Relaxed surfaces of AgPSe (Pnma)

Miller indices refer to the conventional cell with roughly a = 12.5 Å, b = 3.7 Å, c = 6.1 Å. A slab's termination, or an adsorbate's site, needn't be the most stable one. Unless it was free, the lattice is the bulk crystal's, which may come from another functional.

A (100) slab with O added as an adsorbate (Ag8OP8Se8), relaxed in RPBE with the first 12 atoms held:
25
Lattice="3.8034 6.1612 0 -3.8034 6.1612 0 0 0 24.6947" pbc="T T F"
Se -2.853 7.593 5.875
Se 0.951 7.593 5.875
Ag -0.951 5.781 6.513
Ag 2.853 5.781 6.513
P -0.951 3.744 7.88
P -0.951 9.905 7.88
P 0.951 2.3 7.963
P 0.951 8.461 7.963
Ag -2.853 6.669 9.677
Ag 0.951 6.669 9.677
Se -0.951 4.71 9.939
Se 2.853 4.71 9.939
Se 0.951 1.669 12.197
Se 0.951 7.848 12.257
Ag -0.914 3.613 12.571
Ag -0.988 9.774 12.571
P -0.892 5.428 14.235
P 2.794 5.428 14.235
P -2.853 6.727 14.156
P 0.951 6.908 14.326
O -2.853 7.576 15.413
Ag 0.951 8.957 15.708
Ag 0.951 3.444 16.352
Se -1.154 4.84 16.417
Se -0.747 11.001 16.417

A (100) slab with O added as an adsorbate (Ag8OP8Se8), relaxed in RPBE with the first 12 atoms held:
25
Lattice="3.8034 6.1612 0 -3.8034 6.1612 0 0 0 24.6947" pbc="T T F"
Se -2.853 7.593 5.875
Se 0.951 7.593 5.875
Ag -0.951 5.781 6.513
Ag 2.853 5.781 6.513
P -0.951 3.744 7.88
P -0.951 9.905 7.88
P 0.951 2.3 7.963
P 0.951 8.461 7.963
Ag -2.853 6.669 9.677
Ag 0.951 6.669 9.677
Se -0.951 4.71 9.939
Se 2.853 4.71 9.939
Se 0.912 7.928 12.128
Ag -0.817 3.538 12.417
Se -2.79 7.687 12.365
Ag -0.989 9.788 12.771
P -0.767 5.324 14.143
P 0.732 7.139 14.227
P -2.522 6.748 14.429
O 2.225 6.564 14.621
P -0.53 11.44 14.587
Ag 1.45 2.674 15.796
Ag 0.82 8.969 15.817
Se -0.67 4.347 16.18
Se -0.675 10.851 16.758

A (100) slab with O2H added as an adsorbate (Ag8HO2P8Se8), relaxed in RPBE with the first 12 atoms held:
27
Lattice="3.8034 6.1612 0 -3.8034 6.1612 0 0 0 24.6947" pbc="T T F"
Se -2.853 7.593 5.875
Se 0.951 7.593 5.875
Ag -0.951 5.781 6.513
Ag 2.853 5.781 6.513
P -0.951 3.744 7.88
P -0.951 9.905 7.88
P 0.951 2.3 7.963
P 0.951 8.461 7.963
Ag -2.853 6.669 9.677
Ag 0.951 6.669 9.677
Se -0.951 4.71 9.939
Se 2.853 4.71 9.939
Se -2.279 7.966 12.019
Ag -0.634 3.285 12.494
Se 1.383 7.157 12.58
Ag 2.912 4.79 13.086
P -2.885 6.528 13.664
P -1.178 5.154 14.031
P 0.347 6.717 14.55
P 1.921 5.283 15.505
Ag 0.595 1.647 15.714
Ag 0.196 8.762 15.865
Se -1.756 4.595 16.17
O 2.698 6.174 16.478
Se 0.756 3.806 17.069
O -1.158 9.504 17.684
H -0.819 10.359 18.012

A (100) slab with O2H added as an adsorbate (Ag8HO2P8Se8), relaxed in RPBE with the first 12 atoms held:
27
Lattice="3.8034 6.1612 0 -3.8034 6.1612 0 0 0 24.6947" pbc="T T F"
Se -2.853 7.593 5.875
Se 0.951 7.593 5.875
Ag -0.951 5.781 6.513
Ag 2.853 5.781 6.513
P -0.951 3.744 7.88
P -0.951 9.905 7.88
P 0.951 2.3 7.963
P 0.951 8.461 7.963
Ag -2.853 6.669 9.677
Ag 0.951 6.669 9.677
Se -0.951 4.71 9.939
Se 2.853 4.71 9.939
Se 0.919 1.494 12.175
Ag -0.945 3.363 12.398
Ag -1.003 9.504 12.389
Se 0.941 7.45 12.46
P -1.03 4.991 14.384
P 2.874 4.955 14.373
P 0.936 6.407 14.471
Ag 0.953 2.526 14.663
P -2.873 6.292 15.053
Ag 1 8.425 15.821
Se -0.75 3.796 16.276
Se -1.082 9.934 16.293
O -2.685 5.943 16.709
O 0.123 0.573 17.495
H 3.307 5.999 17.709

A (100) slab with C added as an adsorbate (Ag8CP8Se8), relaxed in RPBE with the first 16 atoms held:
25
Lattice="3.8034 6.1612 0 -3.8034 6.1612 0 0 0 24.6947" pbc="T T F"
Se -2.853 7.593 5.875
Se 0.951 7.593 5.875
Ag -0.951 5.781 6.513
Ag 2.853 5.781 6.513
P -0.951 3.744 7.88
P -0.951 9.905 7.88
P 0.951 2.3 7.963
P 0.951 8.461 7.963
Ag -2.853 6.669 9.677
Ag 0.951 6.669 9.677
Se -0.951 4.71 9.939
Se 2.853 4.71 9.939
Se 0.951 1.63 12.256
Se 0.951 7.791 12.256
Ag -0.951 3.589 12.518
Ag -0.951 9.75 12.518
C 3.036 5.81 14.136
P 1.366 6.694 14.214
P -1.083 5.357 14.276
P -3.018 6.722 14.282
P 2.182 4.433 14.799
Ag 1.354 8.577 15.771
Ag 0.452 2.384 15.947
Se -1.089 4.609 16.4
Se -0.919 9.599 16.69

A (100) slab with C added as an adsorbate (Ag8CP8Se8), relaxed in RPBE with the first 16 atoms held:
25
Lattice="3.8034 6.1612 0 -3.8034 6.1612 0 0 0 24.6947" pbc="T T F"
Se -2.853 7.593 5.875
Se 0.951 7.593 5.875
Ag -0.951 5.781 6.513
Ag 2.853 5.781 6.513
P -0.951 3.744 7.88
P -0.951 9.905 7.88
P 0.951 2.3 7.963
P 0.951 8.461 7.963
Ag -2.853 6.669 9.677
Ag 0.951 6.669 9.677
Se -0.951 4.71 9.939
Se 2.853 4.71 9.939
Se 0.951 1.63 12.256
Se 0.951 7.791 12.256
Ag -0.951 3.589 12.518
Ag -0.951 9.75 12.518
P -1.895 6.147 13.572
P 0.276 6.732 14.149
P 1.305 4.742 14.367
P -3.288 6.717 15.215
Ag -0.303 2.986 15.261
Ag 0.769 8.176 16.009
C 0.234 11.509 16.223
Se 2.159 4.997 16.547
Se -2.279 4.197 17.026

A (100) slab with O added as an adsorbate (Ag8OP8Se8), relaxed in RPBE with the first 16 atoms held:
25
Lattice="3.8034 6.1612 0 -3.8034 6.1612 0 0 0 24.6947" pbc="T T F"
Se -2.853 7.593 5.875
Se 0.951 7.593 5.875
Ag -0.951 5.781 6.513
Ag 2.853 5.781 6.513
P -0.951 3.744 7.88
P -0.951 9.905 7.88
P 0.951 2.3 7.963
P 0.951 8.461 7.963
Ag -2.853 6.669 9.677
Ag 0.951 6.669 9.677
Se -0.951 4.71 9.939
Se 2.853 4.71 9.939
Se 0.951 1.63 12.256
Se 0.951 7.791 12.256
Ag -0.951 3.589 12.518
Ag -0.951 9.75 12.518
P -0.9 5.365 14.237
P 2.802 5.365 14.237
P -2.853 6.674 14.193
P 0.951 6.848 14.326
O -2.853 7.493 15.471
Ag 0.951 8.893 15.711
Ag 0.951 3.379 16.364
Se -1.153 4.772 16.417
Se -0.748 10.933 16.417

A (100) slab with O added as an adsorbate (Ag8OP8Se8), relaxed in RPBE with the first 16 atoms held:
25
Lattice="3.8034 6.1612 0 -3.8034 6.1612 0 0 0 24.6947" pbc="T T F"
Se -2.853 7.593 5.875
Se 0.951 7.593 5.875
Ag -0.951 5.781 6.513
Ag 2.853 5.781 6.513
P -0.951 3.744 7.88
P -0.951 9.905 7.88
P 0.951 2.3 7.963
P 0.951 8.461 7.963
Ag -2.853 6.669 9.677
Ag 0.951 6.669 9.677
Se -0.951 4.71 9.939
Se 2.853 4.71 9.939
Se 0.951 1.63 12.256
Se 0.951 7.791 12.256
Ag -0.951 3.589 12.518
Ag -0.951 9.75 12.518
P -0.856 5.393 14.198
P -2.657 6.786 14.34
P 0.687 7.1 14.343
P -0.583 11.329 14.493
O 2.093 6.359 14.757
Ag 1.196 2.664 15.732
Ag 1.19 8.948 15.898
Se -0.662 4.564 16.302
Se -0.686 10.581 16.62

A (100) slab with OH added as an adsorbate (Ag8HOP8Se8), relaxed in RPBE with the first 12 atoms held:
26
Lattice="3.8034 6.1612 0 -3.8034 6.1612 0 0 0 24.6947" pbc="T T F"
Se -2.853 7.593 5.875
Se 0.951 7.593 5.875
Ag -0.951 5.781 6.513
Ag 2.853 5.781 6.513
P -0.951 3.744 7.88
P -0.951 9.905 7.88
P 0.951 2.3 7.963
P 0.951 8.461 7.963
Ag -2.853 6.669 9.677
Ag 0.951 6.669 9.677
Se -0.951 4.71 9.939
Se 2.853 4.71 9.939
Se -2.807 7.717 12.141
Ag -0.929 3.363 12.379
Ag -0.915 9.525 12.433
Se 0.971 7.427 12.471
P 2.942 4.936 14.413
P -0.96 4.97 14.394
P 0.973 6.377 14.486
Ag 0.774 2.501 14.637
P -2.865 6.288 15.129
Ag 1.019 8.389 15.849
Se -0.751 3.824 16.333
Se -1.066 9.916 16.33
O -2.9 6.11 16.753
H 0.41 11.437 17.019
